Relaxed structures: I4/mmm NbGa3(101) on Cmcm Al2TiO5(010)

2 cells of NbGa3(101) on 1 of Al2TiO5(010), with [010] along [100]; the film is strained by +1.7% and −5.0% in the plane and +2.4% along its normal. The learned potential PET-MAD placed the film on the substrate, for up to three pairs of terminations. DFT then relaxed up to 6 Å on each side of the interface, with the rest of the substrate held and the rest of the film rigid, and the same atoms of each slab alone.

The interface (16 Al, 24 Ga, 8 Nb, 40 O and 8 Ti atoms), relaxed in r2SCAN+rVV10:
96
Lattice="3.5901 0 0 0 9.6411 0 0 0 46.08" pbc="T T F"
O 3.589 0.972 6.872
O 3.586 3.851 6.868
Ti 3.589 2.413 7.893
Al 3.589 5.256 7.945
Al 0 9.207 7.949
O 1.794 5.519 8.139
O 1.795 8.951 8.143
O 3.589 7.234 8.594
O 1.794 2.412 8.83
Ti 1.794 7.231 9.413
O 3.589 0.617 9.455
O 3.589 4.205 9.452
Al 1.793 0.648 9.825
Al 1.793 4.171 9.825
O 1.794 5.931 10.685
O 1.793 8.529 10.687
O 1.794 1.138 11.56
O 1.794 3.681 11.559
Al 1.795 5.361 12.434
Al 1.795 9.101 12.434
Ti 1.795 2.41 12.85
O 0 5.46 12.871
O 0 9.002 12.871
O 1.795 7.231 13.312
O 0 2.41 13.6
O 1.795 0.639 14.041
O 1.795 4.182 14.041
Ti 0 7.231 14.062
Al 0 0.54 14.478
Al 0 4.28 14.478
O 0 5.948 15.372
O 0 8.514 15.372
O 0 1.127 16.203
O 0 3.693 16.203
Al 0 5.361 17.097
Al 0 9.101 17.097
Ti 0 2.41 17.513
O 1.795 5.46 17.534
O 1.795 9.002 17.534
O 0 7.231 17.976
O 1.795 2.41 18.263
O 0 0.639 18.705
O 0 4.182 18.705
Ti 1.795 7.231 18.726
Al 1.795 0.54 19.142
Al 1.795 4.28 19.142
O 1.794 5.953 20.038
O 1.802 8.514 20.024
O 1.803 1.123 20.881
O 1.808 3.705 20.878
Al 1.812 9.088 21.736
Al 1.8 5.368 21.768
Ti 1.815 2.424 22.18
O 0.006 5.453 22.232
O 0.014 9.04 22.176
O 1.808 7.252 22.59
O 0.023 2.333 22.891
O 1.839 0.661 23.444
O 1.785 4.183 23.415
Ti 0.011 7.246 23.365
Al 0.046 0.523 23.734
Al 3.575 4.377 23.906
O 3.494 6.02 24.74
O 0.215 8.582 24.652
Ga 3.375 2.828 26.004
Ga 1.425 8.125 26.25
Nb 3.325 6.002 26.886
Nb 1.558 1.108 27.189
Ga 1.562 3.995 27.459
Ga 3.307 8.8 27.931
Ga 3.346 2.173 28.702
Ga 1.524 6.693 28.716
Ga 3.331 4.688 29.55
Ga 1.533 9.514 29.665
Nb 3.328 7.437 30.534
Nb 1.543 2.626 30.556
Ga 3.332 0.625 31.399
Ga 1.536 5.416 31.368
Ga 3.333 3.434 32.28
Ga 1.538 8.255 32.28
Ga 1.538 1.406 33.17
Ga 3.333 6.227 33.17
Nb 1.536 4.2 34.056
Nb 3.332 9.021 34.056
Ga 3.332 2.19 34.946
Ga 1.537 7.01 34.946
Ga 1.538 0.173 35.844
Ga 3.333 4.994 35.844
Ga 1.534 2.999 36.673
Ga 3.33 7.819 36.673
Nb 3.332 0.986 37.578
Nb 1.537 5.806 37.578
Ga 3.33 3.918 38.577
Ga 1.535 8.739 38.577
Ga 1.534 2.17 39.234
Ga 3.329 6.991 39.234

The strained slab of I4/mmm NbGa3(101) alone (24 Ga and 8 Nb atoms), relaxed in r2SCAN+rVV10:
32
Lattice="3.5901 0 0 0 9.6411 0 0 0 26.88" pbc="T T F"
Ga 3.365 3.121 6.888
Ga 1.57 7.942 6.888
Nb 1.57 1.225 7.877
Nb 3.365 6.045 7.877
Ga 1.57 4.079 8.422
Ga 3.365 8.899 8.422
Ga 3.365 2.16 9.506
Ga 1.57 6.981 9.506
Ga 3.365 4.754 10.382
Ga 1.57 9.574 10.382
Nb 1.57 2.677 11.365
Nb 3.365 7.497 11.365
Ga 3.365 0.662 12.16
Ga 1.57 5.483 12.16
Ga 3.365 3.501 13.083
Ga 1.57 8.322 13.083
Ga 1.57 1.473 13.973
Ga 3.365 6.293 13.973
Nb 1.569 4.267 14.86
Nb 3.364 9.087 14.86
Ga 3.365 2.256 15.749
Ga 1.569 7.077 15.749
Ga 1.57 0.24 16.647
Ga 3.365 5.06 16.647
Ga 1.567 3.065 17.476
Ga 3.362 7.886 17.476
Nb 3.364 1.052 18.381
Nb 1.569 5.873 18.381
Ga 3.362 3.985 19.38
Ga 1.567 8.805 19.38
Ga 1.567 2.237 20.037
Ga 3.362 7.057 20.037

The interface (16 Al, 24 Ga, 8 Nb, 40 O and 8 Ti atoms), relaxed in r2SCAN+rVV10:
96
Lattice="3.5901 0 0 0 9.6411 0 0 0 48" pbc="T T F"
O 3.589 0.972 7.445
O 3.586 3.851 7.442
Ti 3.589 2.413 8.467
Al 3.589 5.256 8.519
Al 0 9.207 8.523
O 1.794 5.519 8.713
O 1.795 8.951 8.717
O 3.589 7.234 9.167
O 1.794 2.412 9.404
O 3.589 0.617 10.029
O 3.589 4.205 10.026
Ti 1.794 7.231 9.987
Al 1.793 0.648 10.398
Al 1.793 4.171 10.398
O 1.794 5.931 11.259
O 1.793 8.529 11.261
O 1.794 1.138 12.133
O 1.794 3.681 12.133
Al 1.795 5.361 13.008
Al 1.795 9.101 13.008
Ti 1.795 2.41 13.423
O 0 5.46 13.444
O 0 9.002 13.444
O 1.795 7.231 13.886
O 0 2.41 14.173
O 1.795 0.639 14.615
O 1.795 4.182 14.615
Ti 0 7.231 14.636
Al 0 0.54 15.052
Al 0 4.28 15.052
O 0 5.948 15.946
O 0 8.514 15.946
O 0 1.127 16.777
O 0 3.693 16.777
Al 0 5.361 17.671
Al 0 9.101 17.671
Ti 0 2.41 18.087
O 1.795 5.46 18.108
O 1.795 9.002 18.108
O 0 7.231 18.55
O 1.795 2.41 18.837
O 0 0.639 19.279
O 0 4.182 19.279
Ti 1.795 7.231 19.3
Al 1.795 0.54 19.715
Al 1.795 4.28 19.715
O 1.795 5.95 20.61
O 1.795 8.509 20.61
O 1.795 1.113 21.472
O 1.795 3.698 21.46
Al 1.795 5.392 22.317
Al 1.795 9.046 22.321
Ti 1.796 2.411 22.766
O 0 5.443 22.753
O 0 9.026 22.764
O 1.796 7.223 23.268
O 0.001 2.402 23.582
O 1.796 0.667 24.028
O 1.795 4.17 23.988
Ti 0.001 7.172 24.092
Al 0.001 0.489 24.257
Al 0 4.342 24.31
O 0 5.873 25.272
O 0.004 8.634 25.304
Ga 1.816 3.149 27.118
Ga 0.017 8.509 27.196
Ga 0.02 1.445 28.108
Ga 1.812 6.194 28.112
Nb 1.812 9.067 29.039
Nb 0.019 4.268 29.077
Ga 0.018 7.052 29.827
Ga 1.814 2.25 29.851
Ga 0.018 0.246 30.767
Ga 1.813 5.076 30.786
Ga 1.813 7.83 31.648
Ga 0.019 3.014 31.65
Nb 1.813 0.965 32.566
Nb 0.018 5.79 32.573
Ga 1.814 3.763 33.439
Ga 0.019 8.584 33.439
Ga 0.018 1.736 34.323
Ga 1.813 6.557 34.323
Ga 0.018 4.529 35.213
Ga 1.813 9.349 35.213
Nb 1.811 2.538 36.045
Nb 0.016 7.358 36.045
Ga 0.018 0.474 37.02
Ga 1.813 5.295 37.02
Ga 0.018 3.102 37.888
Ga 1.813 7.923 37.888
Ga 1.813 1.186 38.968
Ga 0.018 6.006 38.968
Nb 1.81 4.039 39.539
Nb 0.015 8.859 39.539
Ga 0.016 2.178 40.557
Ga 1.811 6.998 40.557

The strained slab of I4/mmm NbGa3(101) alone (24 Ga and 8 Nb atoms), relaxed in r2SCAN+rVV10:
32
Lattice="3.5901 0 0 0 9.6411 0 0 0 26.88" pbc="T T F"
Ga 1.812 2.969 6.799
Ga 0.017 7.79 6.8
Ga 0.017 1.286 7.524
Ga 1.812 6.106 7.523
Nb 0.016 4.275 8.541
Nb 1.812 9.096 8.54
Ga 1.812 2.252 9.369
Ga 0.017 7.072 9.369
Ga 0.017 0.255 10.27
Ga 1.812 5.076 10.27
Ga 0.017 3.042 11.126
Ga 1.812 7.863 11.126
Nb 1.812 1.016 12.043
Nb 0.017 5.836 12.043
Ga 1.813 3.804 12.918
Ga 0.018 8.625 12.918
Ga 0.016 1.777 13.802
Ga 1.811 6.598 13.802
Ga 0.017 4.57 14.692
Ga 1.812 9.39 14.692
Nb 1.809 2.579 15.524
Nb 0.014 7.399 15.524
Ga 0.017 0.515 16.498
Ga 1.812 5.336 16.498
Ga 0.016 3.143 17.366
Ga 1.811 7.964 17.366
Ga 1.811 1.227 18.447
Ga 0.016 6.048 18.447
Nb 1.809 4.08 19.018
Nb 0.014 8.9 19.018
Ga 0.015 2.219 20.036
Ga 1.81 7.039 20.036
